Relaxed structures: amorphous Al54Ba25Si16B5 oxide

A learned potential made each cell by melting and quenching, and DFT then relaxed it at 0 K.

A cell of the glass, with its volume free (Al22B2Ba10O60Si7), relaxed in r2SCAN+rVV10:
101
Lattice="11.2669 0 0 0 11.2669 0 0 0 11.2669" pbc="T T T"
Al 7.15 5.37 0.114
Al 7.634 2.539 0.177
O 8.29 4.144 0.24
O 7.614 7.069 0.236
Ba 10.517 6.952 0.273
Al 4.693 3.711 0.351
O 6.059 9.402 0.421
O 3.936 0.341 0.626
O 1.185 1.08 1.075
O 5.727 4.973 1.053
O 3.863 7.215 1.232
Si 10.858 1.065 1.286
O 10.307 10.807 1.35
O 3.374 3.369 1.396
Al 6.988 8.229 1.355
O 2.251 9.603 1.533
Al 2.531 0.093 1.693
O 7.823 2.016 1.871
O 8.141 9.361 1.889
O 10.919 5.313 2.101
Al 4.903 6.129 2.103
Al 2.928 8.206 2.34
O 10.627 8.409 2.312
Si 9.664 9.664 2.327
Ba 6.206 0.029 2.518
O 6.188 7.285 2.626
O 10.364 1.828 2.657
Si 8.855 2.277 3.109
Al 3.439 3.673 3.123
Al 0.977 5.615 3.234
O 1.867 7.097 3.174
O 4.444 5.098 3.393
Al 9.672 5.336 3.363
O 2.565 0.41 3.453
O 8.435 6.522 3.482
O 4.038 8.92 3.536
O 8.896 3.802 3.665
O 1.91 4.24 3.797
O 9.52 10.3 3.823
O 4.305 2.471 4.113
Si 7.059 7.129 4.093
O 8.182 1.441 4.34
Ba 0.823 9.751 4.34
O 10.985 5.702 4.576
O 7.185 8.674 4.588
B 3.98 9.739 4.62
Al 3.63 0.985 4.732
O 4.83 10.893 4.687
Al 8.7 9.372 5.07
Ba 6.405 3.73 5.202
O 6.304 6.232 5.151
Ba 3.438 6.359 5.505
O 9.835 8.216 5.642
O 3.169 9.535 5.68
Al 11.007 6.972 5.793
Al 8.785 0.904 5.938
Ba 0.707 3.42 6.024
O 1.282 7.71 6.122
O 10.481 1.217 6.211
O 8.312 10.519 6.321
O 3.294 1.203 6.458
O 7.779 1.872 6.99
O 0.697 10.164 7.008
Ba 5.704 10.14 7.148
O 10.721 6.126 7.287
Al 2.115 8.976 7.28
O 1.999 5.01 7.45
Al 0.013 0.406 7.54
O 3.759 8.044 7.614
O 4.797 5.918 7.747
Si 2.838 0.795 7.984
O 8.986 3.982 8.026
O 1.321 1.442 8.142
O 6.285 3.532 8.109
B 4.761 7.245 8.057
Si 7.78 2.918 8.215
Ba 9.99 8.88 8.183
Al 1.05 6.203 8.259
O 2.96 10.458 8.252
Al 9.8 5.391 8.605
O 10.13 0.123 8.838
O 1.361 7.89 8.786
O 5.755 7.891 8.78
Al 5.303 4.737 8.913
O 3.685 1.513 9.192
O 8.864 6.732 9.172
O 0.058 5.316 9.569
Al 7.26 7.315 9.611
O 7.734 9.117 9.648
O 8.057 2.141 9.655
O 5.726 11.004 9.719
O 6.52 5.644 9.791
Al 9.237 0.842 10.085
O 4.111 4.22 10.071
Ba 1.618 3.201 10.309
Ba 3.473 8.962 10.426
Al 4.751 1.015 10.495
Si 6.913 10.204 10.515
O 7.958 0.058 11.051
O 10.171 1.757 11.248
O 5.804 2.316 11.247

A cell of the glass, with its volume free (Al22B2Ba10O58Si6), relaxed in r2SCAN+rVV10:
98
Lattice="11.3099 0 0 0 11.3099 0 0 0 11.3099" pbc="T T T"
O 3.879 2.164 0.06
O 11.225 5.861 0.05
Ba 8.486 8.9 0.11
O 8.84 4.607 0.152
O 5.358 7.902 0.181
B 4.713 9.106 0.397
B 6.744 1.609 0.698
Al 3.389 3.684 0.675
Al 1.182 6.938 0.72
O 11.131 0.329 0.917
Al 4.826 6.38 0.86
Si 10.03 5.291 0.997
O 6.345 5.452 0.957
O 1.739 3.446 1.054
O 7.226 0.391 1.182
O 0.929 8.53 1.409
O 6.634 2.648 1.611
O 4.285 9.523 1.618
O 10.596 4.045 1.91
O 9.767 6.536 2.014
Al 5.955 4.171 2.185
O 4.166 4.302 2.183
O 1.341 6.035 2.328
O 3.904 6.87 2.301
Si 10.961 0.484 2.5
Al 0.845 3.459 2.517
Al 7.829 11.128 2.715
O 9.389 0.54 3.023
Al 4.094 8.501 3.034
O 7.903 9.401 3.013
O 0.333 1.86 3.073
Al 2.959 5.49 3.088
Al 1.105 9.019 3.067
Al 11.086 6.444 3.217
O 0.374 10.598 3.357
Ba 8.812 3.114 3.617
O 1.924 3.941 3.786
O 6.584 4.493 3.768
O 2.663 9.124 3.813
O 0.207 7.88 4.063
Ba 2.811 1.046 4.171
O 6.826 11.288 4.233
O 10.384 5.315 4.343
O 5.298 8.566 4.253
Al 6.779 9.355 4.395
O 3.208 5.846 4.817
O 4.268 3.17 4.852
Al 5.815 3.835 5.212
Al 2.896 4.167 5.281
Ba 10.014 9.384 5.289
O 6.839 2.38 5.407
Si 6.43 0.844 5.589
O 4.886 0.483 5.842
Si 10.007 5.33 5.892
O 7.456 9.161 6.007
O 9.319 3.791 6.165
Ba 2.714 7.948 6.278
O 9.26 6.569 6.529
O 2.317 0.275 6.639
O 11.261 1.946 6.701
O 2.382 3.561 6.767
O 5.942 4.616 6.798
O 0.029 4.854 6.785
O 7.319 0.425 6.886
Si 10.663 3.36 7.149
Al 3.924 11.302 7.216
O 0.295 8.697 7.406
Al 7.695 10.149 7.462
Al 1.097 0.984 7.662
Ba 6.97 7.061 7.704
O 4.186 9.622 7.691
O 9.377 10.037 7.795
Ba 7.651 2.706 8.218
Al 2.56 3.396 8.444
Al 5.159 4.72 8.377
O 4.145 6.149 8.505
Si 10.828 9.671 8.458
O 10.094 3.394 8.645
O 0.308 11.085 8.658
O 4.716 0.547 8.763
O 4.343 3.225 8.844
Ba 10.821 6.452 8.933
O 6.805 9.632 8.862
O 1.803 1.916 8.954
Al 5.148 10.102 9.085
O 1.837 4.716 9.328
O 6.575 4.771 9.428
Al 2.952 5.969 9.8
O 10.66 8.984 9.91
Al 4.799 1.87 9.97
O 8.161 6.884 10.085
O 6.465 1.744 10.644
O 2.114 7.293 10.578
O 4.436 9.916 10.636
Ba 0.012 2.552 10.732
Al 7.438 5.46 10.793
Ba 1.681 10.173 10.886
O 3.817 5.269 11.187

A cell of the glass, with its volume free (Al22B2Ba10O60Si7), relaxed in r2SCAN+rVV10:
101
Lattice="11.3712 0 0 0 11.3712 0 0 0 11.3712" pbc="T T T"
Ba 11.029 10.418 0.062
O 11.109 1.587 0.222
O 0.97 6.747 0.308
Si 6.983 6.266 0.402
Ba 9.17 3.304 0.652
Al 4.245 10.554 0.712
O 5.346 2.988 1.066
Ba 3.376 6.871 1.08
O 8.195 9.993 1.052
O 8.101 7.084 1.213
Al 6.175 1.477 1.345
O 5.912 5.82 1.608
O 10.543 8.371 1.685
O 5.011 0.28 1.782
Al 0.012 6.836 1.768
O 3.341 9.452 1.798
Al 8.821 8.566 1.86
O 1.22 11.028 2.037
Ba 2.534 1.81 2.079
Al 5.292 4.274 2.213
O 10.383 5.494 2.302
O 7.438 1.401 2.518
O 3.642 4.665 2.622
Si 2.26 10.173 2.886
O 1.344 6.695 2.997
O 9.263 3.346 3.227
O 1.053 3.576 3.353
Al 10.793 4.196 3.409
Ba 6.491 10.3 3.484
O 8.378 8.564 3.57
Al 7.829 2.523 3.734
O 6.349 3.73 3.653
Ba 7.977 6.075 3.728
O 1.452 9.116 3.811
Al 2.577 4.19 3.931
O 3.138 11.116 3.872
Si 1.684 7.608 4.279
O 3.672 3.038 4.725
O 3.272 7.405 4.688
O 5.536 0.784 5.001
Al 5.276 3.659 5.1
O 10.641 4.719 5.096
O 8.028 1.844 5.339
Al 4.079 11.209 5.339
O 2.255 5.191 5.388
O 4.911 5.379 5.472
O 0.741 7.265 5.579
Ba 10.095 9.379 5.61
O 4.895 9.665 5.742
Si 3.572 6.211 5.758
O 8.258 4.664 5.923
Al 0.522 5.563 6.094
B 9.634 4.758 6.204
Al 6.631 1.127 6.292
O 0.856 10.156 6.419
O 6.073 2.966 6.538
Al 8.033 3.052 6.688
O 3.451 0.586 6.767
O 0.686 1.808 6.892
O 10.162 5.939 6.874
O 7.083 10.84 7.002
O 9.792 3.458 7.082
Al 5.736 9.643 7.248
Ba 3.082 3.078 7.311
O 3.297 6.634 7.282
Al 0.446 0.115 7.428
O 0.813 4.345 7.371
O 10.06 0.014 7.632
Si 11.284 3.017 7.616
O 7.71 1.738 7.91
O 10.151 8.278 7.964
Ba 1.411 8.467 8.124
Al 8.423 0.068 8.182
Si 9.845 6.755 8.323
O 6.177 8.232 8.262
Al 3.323 11.307 8.347
O 4.552 10.072 8.559
O 8.336 6.307 8.658
O 5.348 5.496 8.804
O 1.613 11.127 8.799
Al 3.762 6.254 8.968
Al 6.686 6.648 8.952
O 11.18 2.581 9.17
O 3.855 1.372 9.313
O 11.008 6.21 9.307
O 8.166 10.569 9.634
Ba 6.049 3.066 9.721
O 2.479 5.349 9.699
Al 5.192 8.765 9.743
O 3.753 7.778 9.867
B 2.999 1.233 10.381
Al 0.868 5.593 10.377
O 2.128 2.282 10.616
Si 0.516 2.595 10.642
O 6.318 7.267 10.631
O 7.432 4.906 11.044
O 5.573 9.872 11.103
Al 7.289 10.7 11.096
O 3.082 0.174 11.221
O 6.949 1.066 11.214
O 0.336 4.105 11.167

A cell of the glass, with its volume free (Al22B2Ba11O59Si6), relaxed in r2SCAN+rVV10:
100
Lattice="11.5346 0 0 0 11.5346 0 0 0 11.5346" pbc="T T T"
O 2.271 0.534 0.042
Ba 9.268 9.378 0.001
Ba 3.859 8.207 0.057
O 2.696 5.45 0.209
O 6.852 1.974 0.42
O 7.387 11.089 0.647
O 9.695 1.486 0.947
O 7.67 7.429 0.914
Al 1.129 5.751 0.976
Ba 9.687 4.105 1.221
O 11.427 9.239 1.168
Al 3.525 0.577 1.275
Ba 5.087 4.41 1.433
Al 8.123 1.04 1.456
O 1.415 7.441 1.688
O 3.639 2.111 2.001
B 0.19 8.277 1.99
O 0.584 4.753 2.28
O 3.913 10.773 2.29
O 5.541 8.719 2.427
Al 6.995 7.717 2.542
O 3.869 6.324 2.685
O 7.678 0.882 3.107
O 7.467 3.671 3.089
Al 2.518 7.335 3.088
O 6.587 6.109 3.158
O 11.143 7.907 3.181
Si 4.532 9.673 3.309
O 9.187 5.681 3.411
O 8.308 8.349 3.547
Al 3.603 2.312 3.725
O 3.146 8.81 3.736
O 2.955 3.971 3.819
Si 7.697 5.124 3.829
Al 1.24 4.647 3.857
Al 6.934 2.203 3.977
Al 9.673 7.289 4.003
Al 3.667 5.507 4.242
O 5.237 2.194 4.258
O 1.938 6.25 4.361
O 5.236 10.129 4.692
O 2.504 1.521 4.858
Ba 8.21 10.572 5.045
O 0.508 3.683 5.078
Ba 0.811 9.28 5.343
O 7.616 4.939 5.407
O 7.827 1.99 5.485
O 4.599 5.695 5.61
O 10.112 7.272 5.676
Al 1.723 2.712 5.897
Ba 4.193 0.41 6.447
O 10.451 10.472 6.447
Ba 5.021 8.108 6.465
Ba 10.05 3.04 6.639
B 7.355 1.689 6.746
O 3.006 3.583 6.797
Al 7.151 5.392 7.011
O 2.743 9.667 7.145
O 6.098 1.804 7.169
Al 4.042 4.996 7.223
O 7.486 7.102 7.247
O 0.66 7.471 7.312
O 1.012 2.199 7.438
Al 10.467 7.112 7.359
O 8.352 1.147 7.56
O 3.194 6.544 7.562
O 7.372 9.932 7.749
O 5.661 5.095 7.812
O 8.096 4.238 7.978
Al 10.555 10.122 8.134
Si 1.847 6.99 8.27
Al 7.97 8.369 8.305
O 9.776 8.458 8.329
Al 2.381 2.858 8.439
O 10.346 5.71 8.491
Al 7.957 11.359 8.628
Si 2.19 9.706 8.662
O 0.678 10.305 8.802
O 3.394 1.503 8.947
O 3.633 4.174 9.087
O 1.376 5.767 9.207
Ba 6.006 3.122 9.31
Al 8.987 4.838 9.301
O 2.184 8.182 9.334
O 9.534 10.964 9.333
O 3.344 10.317 9.633
O 6.729 0.39 9.735
Al 11.466 4.802 9.779
O 1.286 3.459 9.897
O 10.099 3.643 9.944
O 7.436 8.011 9.95
Al 3.383 0.39 10.24
Al 2.489 4.761 10.193
Ba 11.367 1.199 10.58
O 8.039 5.485 10.626
Si 7.127 6.805 11.021
O 5.585 6.386 11.191
Si 6.422 0.521 11.301
O 4.785 0.39 11.424
O 11.392 5.612 11.351

A cell of the glass, with its volume free (Al22B2Ba10O60Si7), relaxed in r2SCAN+rVV10:
101
Lattice="11.4651 0 0 0 11.4651 0 0 0 11.4651" pbc="T T T"
O 9.135 7.908 0.002
O 5.298 9.611 0.017
Ba 2.986 3.02 0.091
Si 10.354 4.197 0.092
O 7.201 1.65 0.35
B 8.148 7.086 0.305
O 10.014 2.626 0.411
Al 6.131 3.012 0.606
Si 8.844 10.826 1.105
Al 8.524 2.219 1.285
O 10.122 5.098 1.416
Si 3.386 11.328 1.521
O 4.859 3.552 1.625
O 7.656 3.737 1.632
O 7.821 6.657 1.591
Ba 11.434 7.72 1.554
O 7.566 10.016 1.636
Al 5.801 9.868 1.701
O 10.286 10.34 1.827
O 2.356 1.096 1.928
O 2.574 9.991 1.904
O 4.875 11.337 2.111
O 8.845 0.765 2.186
Al 8.535 5.174 2.194
O 5.458 8.641 2.91
Al 10.211 0.113 3.095
O 11.262 1.556 3.383
Al 1.573 1.146 3.492
O 2.009 7.854 3.467
Al 2.305 9.568 3.592
Ba 5.346 4.645 3.769
Ba 8.158 8.215 3.765
O 8.425 5.25 3.896
O 10.594 7.992 3.941
O 1.113 10.93 3.954
O 2.727 4.989 4.286
O 2.363 2.173 4.58
Al 2.528 6.682 4.627
Al 4.869 8.724 4.563
O 9.785 10.937 4.639
O 3.513 9.786 4.824
Al 10.762 2.298 4.95
O 9.088 2.586 5.077
Al 1.933 3.724 5.178
O 4.231 7.056 5.227
O 0.139 3.781 5.298
Al 8.547 4.241 5.315
Al 11.386 10.844 5.322
Al 11.398 7.988 5.42
O 6.26 9.118 5.519
O 1.242 6.844 5.828
O 6.899 4.15 5.863
O 0.01 1.011 6.092
O 0.552 9.496 6.113
Ba 7.57 0.14 6.254
O 8 7.097 6.282
O 9.671 4.996 6.598
O 1.925 3.97 6.936
O 10.532 7.514 6.887
Al 4.4 6.512 6.972
Al 6.876 8.334 6.979
Al 0.029 4.238 7.106
Si 9.28 6.532 7.068
Al 6.267 3.943 7.445
O 4.629 4.719 7.352
Ba 2.636 10.566 7.436
Al 1.227 7.03 7.604
Si 11.056 1.177 7.744
O 2.96 6.903 7.826
O 5.666 7.362 7.777
O 7.704 9.613 7.752
O 9.607 0.475 7.873
O 6.257 2.225 7.859
O 10.92 2.791 7.952
Al 3.193 3.89 8.144
O 0.4 5.569 8.304
O 3.502 2.242 8.612
O 0.671 0.432 8.661
O 7.259 4.615 8.733
O 8.995 6.6 8.682
O 0.895 8.383 8.702
Al 5.101 1.862 9.152
Ba 9.702 9.349 9.152
Ba 8.351 1.969 9.528
O 3.647 9.592 9.493
O 5.347 0.182 9.565
O 2.783 4.728 9.643
Si 8.17 5.569 9.623
Al 1.208 5.408 9.876
Ba 4.455 7.24 10.119
B 1.007 8.238 10.065
O 9.263 4.6 10.386
Si 4.5 10.574 10.425
O 5.402 3 10.471
O 1.438 7 10.593
O 7.348 6.421 10.745
O 0.55 9.192 10.897
O 0.401 4.353 11.021
O 9.193 11.218 11.07
Ba 0.482 0.131 11.218
O 3.426 0.065 11.341

A cell of the glass, with its volume free (Al22B2Ba10O58Si6), relaxed in r2SCAN+rVV10:
98
Lattice="11.2335 0 0 0 11.2335 0 0 0 11.2335" pbc="T T T"
Al 10.321 3.132 0.036
O 2.761 4.095 0.206
O 10.805 10.305 0.198
O 6.541 8.481 0.426
Al 4.989 9.384 0.412
O 6.866 1.641 0.548
O 3.589 8.461 0.571
Al 9.703 0.341 0.682
Al 5.375 0.814 0.677
Si 4.262 3.661 0.673
O 8.848 3.78 0.725
O 8.314 10.486 0.926
O 4.176 2.033 0.988
O 0.426 3.061 1.191
O 11.203 8.077 1.374
Ba 2.01 10.406 1.364
Al 7.94 2.493 1.624
O 5.147 10.611 1.768
O 6.998 6.065 1.865
O 4.48 4.375 2.144
Al 6.974 7.781 2.059
O 9.077 1.159 2.223
O 8.497 8.484 2.547
Al 6.064 4.838 2.731
Al 8.5 10.457 2.699
Al 10.254 8.373 2.817
Al 0.512 2.638 2.892
O 7.068 3.37 2.896
O 0.888 0.951 2.977
O 5.847 8.354 3.334
O 10.203 10.111 3.311
Al 5.58 10.148 3.459
O 7.151 10.843 3.717
Ba 9.005 5.18 3.756
O 1.629 3.657 3.918
Ba 2.92 6.173 3.936
O 10.847 7.17 3.852
O 10.446 3.014 4.058
Al 0.244 11.056 4.14
O 5.587 5.668 4.185
O 1.663 9.99 4.32
Ba 3.982 2.596 4.383
O 4.234 10.781 4.375
Al 6.055 7.225 4.824
Ba 8.32 1.619 5.109
Al 0.371 3.768 5.205
O 7.765 7.125 5.218
Si 2.869 10.603 5.253
Al 11.147 6.914 5.528
O 10.903 0.387 5.695
O 2.39 0.88 5.742
O 10.886 5.229 5.706
O 8.158 4 5.919
O 1.53 7.26 6.013
O 5.02 7.905 5.976
O 3.195 4.962 6.14
O 5.482 1.977 6.367
O 10.005 7.868 6.465
Al 0.887 1.223 6.641
O 3.037 9.722 6.582
Si 8.444 7.455 6.662
O 0.61 2.951 6.783
O 6.839 0.131 7.037
Al 2.332 6.132 7.112
B 5.732 0.966 7.199
Al 4.133 8.548 7.289
Si 8.301 4.498 7.424
O 7.625 8.59 7.396
O 8.377 6.138 7.625
Ba 0.662 9.217 7.749
Ba 4.482 3.788 8.122
O 3.281 7.268 8.14
Al 6.841 9.917 8.056
O 9.622 3.907 8.204
Al 0.156 4.03 8.241
O 0.909 0.574 8.262
O 1.266 5.371 8.264
O 5.067 0.856 8.45
O 7.062 4.074 8.397
O 5.088 9.635 8.435
B 4.546 10.883 9.137
O 2.565 2.449 9.213
O 3.113 10.889 9.201
Ba 7.741 1.75 9.338
Si 2.076 0.904 9.356
O 7.649 10.31 9.522
O 0.233 3.621 10.004
O 0.564 8.289 10.048
Ba 7.52 5.628 10.48
Ba 2.362 6.6 10.528
O 5.053 10.851 10.567
O 9.769 1.57 10.748
O 5.336 4.177 10.828
O 9.216 8.169 10.78
O 1.556 1.06 10.903
Al 1.636 2.881 10.88
Al 7.943 9.354 10.904
Si 10.733 8.681 11.162
